Relaxed structures: P63/mcm Ti5Si3(10-11) on P31c Si3N4(10-10)

2 cells of Ti5Si3(10-11) on 3 of Si3N4(10-10), with [1-210] along [1-210]; the film is strained by +4.1% and +2.4% in the plane and −1.8% along its normal. The learned potential PET-MAD placed the film on the substrate, for up to three pairs of terminations. DFT then relaxed up to 6 Å on each side of the interface, with the rest of the substrate held and the rest of the film rigid, and the same atoms of each slab alone.

The strained slab of P63/mcm Ti5Si3(10-11) alone (36 Si and 60 Ti atoms), relaxed in r2SCAN+rVV10:
96
Lattice="0 7.7442 0 -16.8408 0 0 0 0 24" pbc="T T F"
Ti -16.426 0.042 6.598
Ti -8.007 3.915 6.598
Ti -2.616 0.994 6.949
Ti -12.392 1.65 6.898
Si -0.365 2.463 6.93
Ti -11.036 4.866 6.948
Ti -3.972 5.522 6.899
Si -8.786 6.336 6.93
Si -5.12 0.106 7.209
Si -13.539 3.978 7.209
Ti -5.101 2.787 7.436
Ti -13.522 6.659 7.435
Ti -7.738 0.988 7.512
Ti -16.158 4.86 7.512
Si -9.942 2.458 7.621
Si -1.521 6.33 7.622
Ti -14.84 1.898 8.271
Ti -2.194 3.799 8.341
Ti -6.42 5.77 8.271
Ti -10.615 7.672 8.341
Ti -0.951 0.898 8.937
Si -7.101 3.275 8.899
Ti -9.372 4.77 8.937
Si -15.521 7.147 8.899
Si -3.48 1.782 9.262
Ti -11.909 2.969 9.273
Si -11.901 5.654 9.261
Ti -3.489 6.842 9.272
Ti -6.037 0.948 9.569
Si -16.67 3.301 9.639
Ti -14.458 4.82 9.569
Si -8.249 7.173 9.639
Ti -13.155 0.027 10.177
Ti -8.97 1.894 10.24
Ti -4.734 3.899 10.176
Ti -0.55 5.766 10.24
Si -13.928 2.49 10.786
Si -5.508 6.362 10.786
Ti -16.135 0.952 10.904
Ti -7.715 4.824 10.904
Si -1.834 0.069 11.239
Ti -1.811 2.79 11.222
Si -10.254 3.941 11.239
Ti -10.231 6.662 11.222
Ti -4.369 0.933 11.572
Si -6.587 2.472 11.631
Ti -12.789 4.805 11.572
Si -15.007 6.344 11.631
Ti -11.555 1.899 12.197
Ti -3.134 5.771 12.197
Ti -15.727 3.859 12.254
Ti -7.307 7.731 12.254
Ti -14.444 0.958 12.831
Si -3.816 3.281 12.769
Ti -6.024 4.83 12.831
Si -12.236 7.154 12.769
Si -0.147 1.795 13.216
Ti -8.618 2.927 13.16
Si -8.567 5.667 13.216
Ti -0.197 6.799 13.16
Ti -2.699 0.931 13.563
Si -13.353 3.283 13.635
Ti -11.12 4.803 13.563
Si -4.933 7.155 13.635
Ti -1.464 3.859 14.149
Ti -9.884 7.731 14.149
Ti -5.655 1.902 14.186
Ti -14.075 5.774 14.186
Ti -12.784 0.924 14.817
Si -10.554 2.446 14.806
Ti -4.364 4.796 14.817
Si -2.133 6.318 14.806
Si -15.409 0.105 15.066
Si -6.989 3.977 15.066
Ti -15.304 2.801 15.216
Ti -6.883 6.673 15.216
Ti -1.054 0.996 15.532
Ti -9.474 4.868 15.532
Si -3.339 2.461 15.585
Si -11.759 6.333 15.585
Ti -8.164 1.853 15.951
Ti -16.584 5.725 15.951
Ti -12.415 3.777 16.11
Ti -3.995 7.649 16.11
Si -0.486 3.316 16.632
Si -8.907 7.188 16.632
Ti -11.091 0.835 16.892
Ti -5.467 2.977 16.883
Ti -2.67 4.708 16.892
Ti -13.887 6.849 16.883
Si -13.657 1.666 17.148
Si -5.237 5.538 17.148
Si -10.037 3.117 17.241
Si -1.617 6.989 17.241
Ti -16.156 0.888 17.386
Ti -7.736 4.76 17.386

The interface (144 N, 144 Si and 60 Ti atoms), relaxed in r2SCAN+rVV10:
348
Lattice="0 7.7442 0 -16.8408 0 0 0 0 44.8" pbc="T T F"
Si -11.271 0.753 6.735
Si -5.657 0.753 6.735
Si -0.043 0.753 6.735
N -15.243 1.053 6.877
N -9.63 1.053 6.877
N -4.016 1.053 6.877
N -14.652 3.832 7.012
N -9.039 3.832 7.012
N -3.425 3.832 7.012
N -12.565 1.631 7.207
N -6.952 1.631 7.207
N -1.338 1.631 7.207
N -16.761 6.882 7.227
N -11.148 6.882 7.227
N -5.534 6.882 7.227
Si -14.201 2.337 7.359
Si -8.588 2.337 7.359
Si -2.974 2.337 7.359
N -13.89 6.314 7.584
N -8.276 6.314 7.584
N -2.663 6.314 7.584
Si -15.16 7.311 7.838
Si -9.547 7.311 7.838
Si -3.933 7.311 7.838
Si -14.182 4.718 8.327
Si -8.569 4.718 8.327
Si -2.955 4.718 8.327
Si -12.386 6.425 8.346
Si -6.773 6.425 8.346
Si -1.159 6.425 8.346
Si -12.435 1.581 9.025
Si -6.821 1.581 9.025
Si -1.208 1.581 9.025
N -12.495 4.861 9.023
N -6.881 4.861 9.023
N -1.267 4.861 9.023
N -13.948 2.305 9.176
N -8.334 2.305 9.176
N -2.721 2.305 9.176
N -16.674 2.429 9.514
N -11.06 2.429 9.514
N -5.447 2.429 9.514
N -15.256 7.73 9.507
N -12.379 7.704 9.521
N -9.642 7.73 9.507
N -6.766 7.704 9.521
N -4.028 7.73 9.507
N -1.152 7.704 9.521
N -15.373 4.974 9.641
N -9.76 4.974 9.641
N -4.146 4.974 9.641
Si -15.241 1.611 10.038
Si -9.627 1.611 10.038
Si -4.014 1.611 10.038
Si -11.258 4.106 9.952
Si -5.645 4.106 9.952
Si -0.031 4.106 9.952
Si -15.224 6.413 10.591
Si -9.611 6.413 10.591
Si -3.997 6.413 10.591
Si -12.399 7.4 11.193
Si -6.785 7.4 11.193
Si -1.172 7.4 11.193
N -16.618 6.506 11.612
N -13.823 6.502 11.589
N -11.004 6.506 11.612
N -8.209 6.502 11.589
N -5.39 6.506 11.612
N -2.595 6.502 11.589
N -11.543 3.872 11.684
N -5.929 3.872 11.684
N -0.316 3.872 11.684
N -15.311 1.687 11.76
N -9.697 1.687 11.76
N -4.083 1.687 11.76
N -12.504 1.158 12.065
N -6.89 1.158 12.065
N -1.277 1.158 12.065
Si -11.228 2.301 12.335
Si -5.615 2.301 12.335
Si -0.001 2.301 12.335
Si -11.228 5.221 12.719
Si -5.615 5.221 12.719
Si -0.001 5.221 12.719
Si -14.035 1.349 12.885
Si -8.422 1.349 12.885
Si -2.808 1.349 12.885
Si -14.035 6.173 13.269
Si -8.422 6.173 13.269
Si -2.808 6.173 13.269
N -15.311 5.03 13.539
N -9.697 5.03 13.539
N -4.083 5.03 13.539
N -12.504 5.559 13.845
N -6.89 5.559 13.845
N -1.277 5.559 13.845
N -14.35 0 13.92
N -8.736 0 13.92
N -3.123 0 13.92
N -13.816 2.628 14.043
N -8.203 2.628 14.043
N -2.589 2.628 14.043
N -16.623 2.664 14.021
N -11.01 2.664 14.021
N -5.396 2.664 14.021
Si -15.2 3.558 14.456
Si -9.587 3.558 14.456
Si -3.973 3.558 14.456
Si -12.394 2.557 15.034
Si -6.78 2.557 15.034
Si -1.166 2.557 15.034
Si -14.035 0.222 15.606
Si -8.422 0.222 15.606
Si -2.808 0.222 15.606
Si -12.394 5.501 15.577
Si -6.78 5.501 15.577
Si -1.166 5.501 15.577
N -12.504 1.028 15.85
N -6.89 1.028 15.85
N -1.277 1.028 15.85
N -13.816 6.324 16.134
N -8.203 6.324 16.134
N -2.589 6.324 16.134
N -15.197 3.872 16.155
N -12.39 3.872 16.155
N -9.584 3.872 16.155
N -6.777 3.872 16.155
N -3.97 3.872 16.155
N -1.163 3.872 16.155
N -16.623 6.324 16.176
N -11.01 6.324 16.176
N -5.396 6.324 16.176
N -15.311 1.028 16.46
N -9.697 1.028 16.46
N -4.083 1.028 16.46
Si -11.228 0.222 16.705
Si -5.615 0.222 16.705
Si -0.001 0.222 16.705
Si -15.2 5.501 16.733
Si -9.587 5.501 16.733
Si -3.973 5.501 16.733
Si -15.2 2.557 17.277
Si -9.587 2.557 17.277
Si -3.973 2.557 17.277
Si -12.394 3.558 17.855
Si -6.78 3.558 17.855
Si -1.166 3.558 17.855
N -16.623 2.628 18.268
N -11.01 2.628 18.268
N -5.396 2.628 18.268
N -13.816 2.664 18.289
N -8.203 2.664 18.289
N -2.589 2.664 18.289
N -11.543 0 18.391
N -5.929 0 18.391
N -0.316 0 18.391
N -15.311 5.559 18.466
N -9.697 5.559 18.466
N -4.083 5.559 18.466
N -12.504 5.03 18.771
N -6.89 5.03 18.771
N -1.277 5.03 18.771
Si -11.228 6.173 19.042
Si -5.615 6.173 19.042
Si -0.001 6.173 19.042
Si -11.228 1.349 19.426
Si -5.615 1.349 19.426
Si -0.001 1.349 19.426
Si -14.035 5.221 19.591
Si -8.422 5.221 19.591
Si -2.808 5.221 19.591
Si -14.035 2.301 19.976
Si -8.422 2.301 19.976
Si -2.808 2.301 19.976
N -15.311 1.158 20.246
N -9.697 1.158 20.246
N -4.083 1.158 20.246
N -6.896 1.68 20.538
N -12.512 1.67 20.557
N -1.274 1.691 20.563
N -14.33 3.881 20.649
N -8.729 3.877 20.635
N -3.117 3.87 20.631
N -16.617 6.538 20.732
N -11.022 6.526 20.734
N -8.194 6.5 20.727
N -5.386 6.507 20.715
N -2.573 6.508 20.717
N -13.806 6.49 20.785
Si -9.59 7.41 21.139
Si -3.966 7.42 21.102
Si -15.192 7.428 21.187
Si -6.778 6.421 21.717
Si -1.168 6.457 21.734
Si -12.382 6.453 21.801
Si -12.397 1.648 22.297
Si -6.789 1.628 22.264
Si -1.158 1.64 22.301
Si -8.43 4.1 22.326
Si -2.805 4.066 22.315
Si -14.013 4.157 22.34
N -6.901 4.924 22.6
N -1.303 4.939 22.572
N -12.482 4.935 22.665
N -8.217 2.443 22.827
N -11.007 2.495 22.826
N -5.403 2.465 22.828
N -9.609 7.709 22.817
N -6.766 7.739 22.816
N -3.954 7.721 22.762
N -15.19 0.031 22.884
N -12.389 0.031 22.937
N -1.149 0.007 22.877
N -2.592 2.44 22.866
N -16.629 2.518 22.907
N -13.802 2.502 22.862
N -4.096 4.823 23.191
N -9.676 4.908 23.216
N -15.274 5.005 23.2
Si -9.631 1.598 23.337
Si -4.007 1.594 23.377
Si -15.187 1.664 23.404
Si -16.808 4.204 23.409
Si -11.196 4.088 23.499
Si -5.662 4.063 23.474
Si -3.944 6.372 23.852
Si -9.645 6.441 24.026
Si -15.167 6.522 24.116
Si -6.729 7.357 24.494
Si -1.214 7.459 24.6
Si -12.382 7.457 24.681
N -5.261 6.639 24.936
N -9.749 1.478 25.05
N -8.261 6.733 25.022
N -2.76 6.809 25.041
N -4.222 1.523 25.11
N -15.27 1.777 25.146
N -6.133 3.798 25.117
N -0.232 4.101 25.089
N -11.009 6.502 25.094
N -16.583 6.676 25.136
N -11.32 3.785 25.197
N -13.865 6.74 25.218
N -6.933 1.051 25.451
N -1.11 1.195 25.473
Si -0.017 2.515 25.545
N -12.428 1.204 25.666
Si -5.715 2.253 25.753
Si -4.127 7.641 25.832
Si -8.568 0.611 25.897
Si -11.024 2.256 25.93
Si -13.939 1.837 26.32
Ti -11.03 5.08 26.598
Ti -16.253 0.379 26.736
Ti -7.307 4.294 26.688
Ti -16.408 5.23 26.685
Ti -2.205 1.368 27.203
Ti -13.603 6.768 27.268
Si -13.321 4.101 27.538
Si -8.269 6.638 27.591
Ti -7.184 1.256 27.836
Si -16.813 2.831 27.802
Si -9.428 2.742 27.867
Ti -4.775 3.238 27.948
Si -4.586 0.47 27.951
Si -1.15 6.584 28.137
Ti -6.023 5.944 28.704
Ti -10.289 0.228 28.759
Ti -14.545 1.965 28.765
Ti -1.913 4.135 28.852
Si -15.417 7.219 29.084
Si -6.913 3.506 29.22
Ti -9.238 5.031 29.157
Si -11.791 5.87 29.25
Ti -0.69 1.088 29.364
Ti -11.622 3.151 29.46
Si -3.174 1.989 29.611
Ti -3.136 6.966 29.713
Ti -14.287 4.952 29.784
Si -7.973 7.36 29.948
Ti -5.764 1.166 30.023
Si -16.381 3.412 30.124
Ti -12.95 0.135 30.514
Ti -8.729 2.072 30.505
Ti -4.493 4.044 30.591
Ti -0.272 5.912 30.689
Si -13.572 2.641 31.132
Ti -7.469 5.03 31.23
Si -5.205 6.528 31.174
Ti -15.813 1.056 31.259
Ti -10.031 6.845 31.445
Si -9.982 4.112 31.518
Si -1.538 0.23 31.617
Ti -1.534 2.974 31.615
Ti -12.487 4.999 31.79
Ti -4.079 1.12 31.922
Si -6.335 2.672 32.01
Si -14.71 6.471 31.99
Ti -11.277 2.071 32.53
Ti -2.857 5.943 32.53
Ti -7.03 0.159 32.587
Ti -15.45 4.031 32.587
Si -3.542 3.46 33.093
Si -11.963 7.332 33.093
Ti -14.182 1.127 33.192
Ti -5.762 4.999 33.192
Si -16.716 1.985 33.531
Ti -8.325 3.108 33.525
Si -8.296 5.857 33.531
Ti -16.745 6.98 33.525
Ti -2.424 1.099 33.851
Ti -10.845 4.971 33.851
Si -13.086 3.459 33.979
Si -4.665 7.332 33.979
Ti -9.587 0.173 34.487
Ti -5.366 2.081 34.534
Ti -1.167 4.045 34.487
Ti -13.787 5.953 34.534
Ti -12.5 1.098 35.149
Si -10.304 2.622 35.111
Ti -4.08 4.97 35.149
Si -1.884 6.494 35.111
Si -15.071 0.27 35.493
Si -6.651 4.142 35.493
Ti -15.07 2.981 35.562
Ti -6.65 6.853 35.562
Ti -0.744 1.113 35.793
Si -3.001 2.645 35.847
Ti -9.165 4.985 35.793
Si -11.421 6.517 35.847
Ti -7.932 2.065 36.335
Ti -16.353 5.937 36.335
Ti -3.712 0.151 36.473
Ti -12.133 4.023 36.473
Si -0.283 3.433 37.06
Si -8.703 7.305 37.06
Ti -10.878 1.04 37.237
Ti -2.457 4.912 37.237
Ti -4.982 3.094 37.295
Ti -13.402 6.966 37.295
Si -13.444 1.833 37.452
Si -5.024 5.706 37.452
Ti -15.971 1.07 37.784
Si -9.742 3.414 37.763
Ti -7.55 4.942 37.784
Si -1.321 7.286 37.763
Ti -2.124 1.965 38.152
Ti -10.545 5.837 38.152

The strained slab of P63/mcm Ti5Si3(10-11) alone (36 Si and 60 Ti atoms), relaxed in r2SCAN+rVV10:
96
Lattice="0 7.7442 0 -16.8408 0 0 0 0 25.6" pbc="T T F"
Ti -16.131 0.25 7.167
Ti -7.711 4.122 7.167
Ti -2.273 1.099 7.505
Si -0.107 2.681 7.541
Ti -10.694 4.971 7.506
Si -8.527 6.553 7.541
Si -4.77 0.456 7.875
Si -13.19 4.328 7.875
Ti -4.89 3.058 8.039
Ti -13.31 6.93 8.038
Ti -7.399 1.159 8.087
Ti -15.819 5.031 8.087
Si -9.54 2.639 8.284
Si -1.12 6.511 8.284
Ti -14.557 2.04 8.855
Ti -6.136 5.912 8.855
Ti -10.321 0.126 8.977
Ti -1.901 3.998 8.977
Ti -0.683 1.096 9.528
Si -6.891 3.426 9.481
Ti -9.104 4.968 9.528
Si -15.312 7.298 9.481
Si -3.235 1.931 9.779
Ti -11.626 3.087 9.766
Si -11.656 5.803 9.779
Ti -3.205 6.96 9.766
Ti -5.779 1.104 10.183
Si -16.393 3.442 10.204
Ti -14.199 4.976 10.183
Si -7.972 7.314 10.204
Ti -12.92 0.12 10.795
Ti -4.5 3.992 10.795
Ti -8.692 2.019 10.862
Ti -0.271 5.891 10.862
Si -13.621 2.611 11.356
Si -5.201 6.484 11.356
Ti -15.864 1.105 11.491
Ti -7.444 4.977 11.491
Si -1.568 0.203 11.801
Ti -1.547 2.945 11.789
Si -9.988 4.075 11.801
Ti -9.967 6.817 11.789
Ti -4.098 1.083 12.132
Ti -12.519 4.955 12.132
Si -6.322 2.618 12.244
Si -14.743 6.49 12.244
Ti -7.037 0.134 12.832
Ti -11.285 2.046 12.775
Ti -15.458 4.006 12.832
Ti -2.864 5.918 12.775
Si -3.55 3.435 13.338
Si -11.97 7.307 13.338
Ti -14.19 1.102 13.437
Ti -5.77 4.974 13.437
Si -16.724 1.96 13.776
Ti -8.332 3.083 13.77
Si -8.303 5.833 13.776
Ti -16.753 6.956 13.77
Ti -2.432 1.075 14.096
Ti -10.852 4.947 14.096
Si -13.093 3.435 14.223
Si -4.673 7.307 14.223
Ti -9.595 0.148 14.732
Ti -1.175 4.021 14.732
Ti -5.374 2.056 14.779
Ti -13.794 5.928 14.779
Ti -12.508 1.073 15.394
Si -10.311 2.597 15.356
Ti -4.087 4.945 15.394
Si -1.891 6.469 15.356
Si -15.079 0.246 15.738
Si -6.658 4.118 15.738
Ti -15.078 2.956 15.806
Ti -6.657 6.828 15.806
Ti -0.752 1.088 16.038
Ti -9.172 4.96 16.038
Si -3.009 2.62 16.092
Si -11.429 6.492 16.092
Ti -7.94 2.04 16.579
Ti -16.36 5.912 16.579
Ti -3.72 0.126 16.718
Ti -12.14 3.998 16.718
Si -0.29 3.408 17.305
Si -8.71 7.281 17.305
Ti -10.885 1.015 17.482
Ti -4.99 3.069 17.54
Ti -2.465 4.888 17.482
Ti -13.41 6.941 17.54
Si -13.452 1.809 17.697
Si -5.032 5.681 17.697
Ti -15.978 1.045 18.029
Si -9.749 3.389 18.008
Ti -7.558 4.917 18.029
Si -1.329 7.261 18.008
Ti -2.132 1.94 18.397
Ti -10.552 5.812 18.397

The interface (144 N, 144 Si and 60 Ti atoms), relaxed in r2SCAN+rVV10:
348
Lattice="0 7.7442 0 -16.8408 0 0 0 0 46.08" pbc="T T F"
N -15.998 6.242 7.085
N -10.384 6.242 7.085
N -4.771 6.242 7.085
N -15.323 1.291 7.269
N -9.709 1.291 7.269
N -4.096 1.291 7.269
N -14.057 3.973 7.666
N -8.443 3.973 7.666
N -2.829 3.973 7.666
Si -16.163 0.008 7.776
Si -10.549 0.008 7.776
Si -4.936 0.008 7.776
Si -15.002 5.329 7.968
Si -9.388 5.329 7.968
Si -3.775 5.329 7.968
Si -15.087 2.566 8.278
Si -9.474 2.566 8.278
Si -3.86 2.566 8.278
Si -12.681 3.574 8.936
Si -7.068 3.574 8.936
Si -1.454 3.574 8.936
N -16.703 2.799 9.173
N -11.09 2.799 9.173
N -5.476 2.799 9.173
N -11.396 0 9.319
N -5.782 0 9.319
N -0.168 0 9.319
N -13.826 2.407 9.475
N -8.212 2.407 9.475
N -2.599 2.407 9.475
N -15.297 5.553 9.642
N -9.683 5.553 9.642
N -4.07 5.553 9.642
N -12.568 5.07 9.84
N -6.954 5.07 9.84
N -1.34 5.07 9.84
Si -11.244 6.179 10.096
Si -5.631 6.179 10.096
Si -0.017 6.179 10.096
Si -11.261 1.431 10.364
Si -5.647 1.431 10.364
Si -0.034 1.431 10.364
Si -14.044 5.232 10.759
Si -8.431 5.232 10.759
Si -2.817 5.232 10.759
Si -14.056 2.238 11.125
Si -8.442 2.238 11.125
Si -2.828 2.238 11.125
N -15.398 1.181 11.338
N -9.785 1.181 11.338
N -4.171 1.181 11.338
N -12.493 1.651 11.625
N -6.88 1.651 11.625
N -1.266 1.651 11.625
N -14.347 3.848 11.729
N -8.733 3.848 11.729
N -3.12 3.848 11.729
N -16.66 6.541 11.783
N -11.046 6.541 11.783
N -5.433 6.541 11.783
N -13.847 6.516 11.878
N -8.233 6.516 11.878
N -2.62 6.516 11.878
Si -15.254 7.454 12.24
Si -9.64 7.454 12.24
Si -4.027 7.454 12.24
Si -12.394 6.429 12.825
Si -6.78 6.429 12.825
Si -1.166 6.429 12.825
Si -12.394 1.629 13.368
Si -6.78 1.629 13.368
Si -1.166 1.629 13.368
Si -14.035 4.094 13.397
Si -8.422 4.094 13.397
Si -2.808 4.094 13.397
N -12.504 4.9 13.641
N -6.89 4.9 13.641
N -1.277 4.9 13.641
N -15.197 0 13.947
N -12.39 0 13.947
N -9.584 0 13.947
N -6.777 0 13.947
N -3.97 0 13.947
N -1.163 0 13.947
N -13.816 2.452 13.926
N -8.203 2.452 13.926
N -2.589 2.452 13.926
N -16.623 2.452 13.968
N -11.01 2.452 13.968
N -5.396 2.452 13.968
N -15.311 4.9 14.252
N -9.697 4.9 14.252
N -4.083 4.9 14.252
Si -15.2 1.629 14.525
Si -9.587 1.629 14.525
Si -3.973 1.629 14.525
Si -11.228 4.094 14.496
Si -5.615 4.094 14.496
Si -0.001 4.094 14.496
Si -15.2 6.429 15.068
Si -9.587 6.429 15.068
Si -3.973 6.429 15.068
Si -12.394 7.431 15.646
Si -6.78 7.431 15.646
Si -1.166 7.431 15.646
N -16.623 6.5 16.059
N -13.816 6.536 16.081
N -11.01 6.5 16.059
N -8.203 6.536 16.081
N -5.396 6.5 16.059
N -2.589 6.536 16.081
N -11.543 3.872 16.182
N -5.929 3.872 16.182
N -0.316 3.872 16.182
N -15.311 1.687 16.258
N -9.697 1.687 16.258
N -4.083 1.687 16.258
N -12.504 1.158 16.563
N -6.89 1.158 16.563
N -1.277 1.158 16.563
Si -11.228 2.301 16.833
Si -5.615 2.301 16.833
Si -0.001 2.301 16.833
Si -11.228 5.221 17.217
Si -5.615 5.221 17.217
Si -0.001 5.221 17.217
Si -14.035 1.349 17.383
Si -8.422 1.349 17.383
Si -2.808 1.349 17.383
Si -14.035 6.173 17.767
Si -8.422 6.173 17.767
Si -2.808 6.173 17.767
N -15.311 5.03 18.037
N -9.697 5.03 18.037
N -4.083 5.03 18.037
N -12.504 5.559 18.342
N -6.89 5.559 18.342
N -1.277 5.559 18.342
N -14.35 0 18.418
N -8.736 0 18.418
N -3.123 0 18.418
N -13.816 2.628 18.54
N -8.203 2.628 18.54
N -2.589 2.628 18.54
N -16.623 2.664 18.519
N -11.01 2.664 18.519
N -5.396 2.664 18.519
Si -15.2 3.558 18.954
Si -9.587 3.558 18.954
Si -3.973 3.558 18.954
Si -12.394 2.557 19.532
Si -6.78 2.557 19.532
Si -1.166 2.557 19.532
Si -14.035 0.222 20.104
Si -8.422 0.222 20.104
Si -2.808 0.222 20.104
Si -12.394 5.501 20.075
Si -6.78 5.501 20.075
Si -1.166 5.501 20.075
N -12.504 1.028 20.348
N -6.89 1.028 20.348
N -1.277 1.028 20.348
N -13.816 6.324 20.632
N -8.203 6.324 20.632
N -2.589 6.324 20.632
N -15.197 3.872 20.653
N -12.39 3.872 20.653
N -9.584 3.872 20.653
N -6.777 3.872 20.653
N -3.97 3.872 20.653
N -1.163 3.872 20.653
N -16.623 6.324 20.674
N -11.01 6.324 20.674
N -5.396 6.324 20.674
N -15.311 1.028 20.959
N -9.697 1.028 20.959
N -4.083 1.028 20.959
Si -11.228 0.222 21.203
Si -5.615 0.222 21.203
Si -0.001 0.222 21.203
Si -15.2 5.501 21.232
Si -9.587 5.501 21.232
Si -3.973 5.501 21.232
Si -15.199 2.557 21.776
Si -9.567 2.557 21.77
Si -3.961 2.558 21.77
Si -12.391 3.538 22.345
Si -6.773 3.583 22.359
Si -1.164 3.573 22.357
N -10.989 2.626 22.736
N -16.62 2.64 22.765
N -13.804 2.634 22.78
N -2.57 2.649 22.771
N -8.185 2.668 22.806
N -5.383 2.658 22.757
N -5.95 0.033 22.894
N -0.303 0 22.903
N -11.512 7.729 22.888
N -15.357 5.502 22.962
N -9.697 5.512 22.968
N -4.113 5.61 22.959
N -12.525 5.002 23.255
N -6.9 5.054 23.288
N -1.303 5.055 23.272
Si -11.233 6.138 23.517
Si -5.639 6.214 23.56
Si -0.01 6.176 23.579
Si -16.818 1.36 23.922
Si -11.184 1.355 23.888
Si -5.597 1.386 23.91
Si -14.074 5.174 24.07
Si -8.428 5.247 24.122
Si -2.838 5.289 24.071
Si -13.995 2.241 24.469
Si -8.375 2.28 24.489
Si -2.797 2.322 24.462
N -15.309 1.149 24.74
N -9.671 1.164 24.748
N -4.085 1.192 24.735
N -12.409 1.743 25.016
N -3.166 3.907 25.035
N -6.817 1.749 25.097
N -1.255 1.715 25.051
N -14.36 3.803 25.134
N -13.871 6.541 25.074
N -8.629 3.857 25.19
N -11.024 6.429 25.204
N -8.261 6.566 25.239
N -2.669 6.589 25.233
N -16.686 6.506 25.304
N -5.467 6.587 25.266
Si -15.213 7.449 25.763
Si -9.677 7.446 25.777
Si -4.052 7.51 25.77
Si -12.499 6.394 26.085
Si -1.3 6.432 26.255
Si -6.875 6.593 26.257
Si -11.958 1.696 26.743
Si -3.258 4.104 26.745
Si -1.218 1.601 26.788
Si -6.385 1.741 26.814
Si -14.102 3.854 26.836
Si -8.346 4.097 26.868
N -12.878 5.068 27.114
N -2.717 2.423 27.193
N -1.714 5.009 27.229
N -12.284 7.71 27.151
N -7.058 5.232 27.283
N -6.817 0.147 27.401
N -13.519 2.28 27.399
N -1.131 7.715 27.486
N -7.506 2.745 27.738
Ti -5.593 4.034 27.984
Ti -13.963 0.352 28.101
Si -4.128 1.807 28.098
Ti -9.591 2.209 28.236
Ti -10.668 7.306 28.387
Si -15.819 4.164 28.536
Ti -1.45 3.471 28.604
Ti -0.714 6.081 28.74
Si -8.098 0.036 28.805
Ti -16.657 1.117 28.898
Si -12.848 5.358 28.865
Ti -5.351 7.385 28.989
Ti -8.196 5.239 29.115
Ti -13.726 2.968 29.357
Si -3.576 5.484 29.464
Si -11.602 1.694 29.654
Ti -7.018 2.335 29.935
Ti -2.689 0.137 30.112
Ti -15.143 6.158 30.131
Ti -10.967 4.091 30.201
Ti -3.967 3.054 30.416
Si -6.049 4.769 30.463
Si -14.643 0.894 30.608
Ti -12.35 7.137 30.584
Si -1.405 2.29 30.871
Si -9.797 6.256 30.921
Ti -9.636 1.138 30.96
Ti -15.8 3.28 31.051
Ti -1.563 5.087 31.068
Ti -7.215 7.078 31.156
Si -5.066 0.84 31.349
Si -13.402 4.684 31.403
Ti -0.131 0.239 31.845
Ti -8.496 4.153 31.883
Ti -12.704 2.245 32.004
Ti -4.331 6.143 32.009
Si -7.73 1.658 32.462
Ti -5.577 3.205 32.527
Si -16.245 5.517 32.473
Ti -13.971 7.073 32.579
Si -11.41 0.195 32.895
Ti -3.027 1.333 32.857
Si -3.077 4.022 32.901
Ti -11.432 5.259 32.905
Ti -0.508 3.195 33.207
Ti -8.887 7.086 33.244
Si -15.124 1.691 33.253
Si -6.693 5.561 33.301
Ti -5.973 0.284 33.916
Ti -10.146 2.244 33.859
Ti -14.393 4.156 33.916
Ti -1.725 6.116 33.859
Si -1.044 0.862 34.431
Si -9.464 4.734 34.431
Ti -7.256 3.185 34.493
Ti -15.676 7.057 34.493
Ti -13.083 1.216 34.822
Ti -4.662 5.088 34.822
Si -4.712 2.348 34.878
Si -13.133 6.22 34.878
Ti -2.16 3.212 35.225
Ti -10.581 7.084 35.225
Si -8.347 0.86 35.297
Si -16.767 4.732 35.297
Ti -3.396 0.285 35.811
Ti -16.045 2.241 35.848
Ti -11.816 4.157 35.811
Ti -7.625 6.113 35.848
Si -11.146 1.697 36.468
Ti -8.916 3.219 36.479
Si -2.726 5.569 36.468
Ti -0.496 7.091 36.479
Si -14.712 0.166 36.727
Si -6.291 4.038 36.727
Ti -6.396 1.342 36.878
Ti -14.817 5.214 36.878
Si -1.52 1.682 37.246
Ti -3.806 3.147 37.194
Si -9.941 5.554 37.246
Ti -12.226 7.019 37.194
Ti -13.536 2.29 37.613
Ti -5.116 6.162 37.613
Ti -9.285 0.367 37.772
Ti -0.865 4.239 37.772
Si -4.373 0.827 38.294
Si -12.793 4.699 38.294
Ti -16.233 1.166 38.545
Ti -7.813 5.038 38.545
Ti -10.609 3.308 38.553
Ti -2.189 7.18 38.553
Si -8.043 2.478 38.81
Si -16.463 6.35 38.81
Si -11.663 1.027 38.902
Si -3.242 4.899 38.902
Ti -5.544 3.255 39.048
Ti -13.964 7.127 39.048
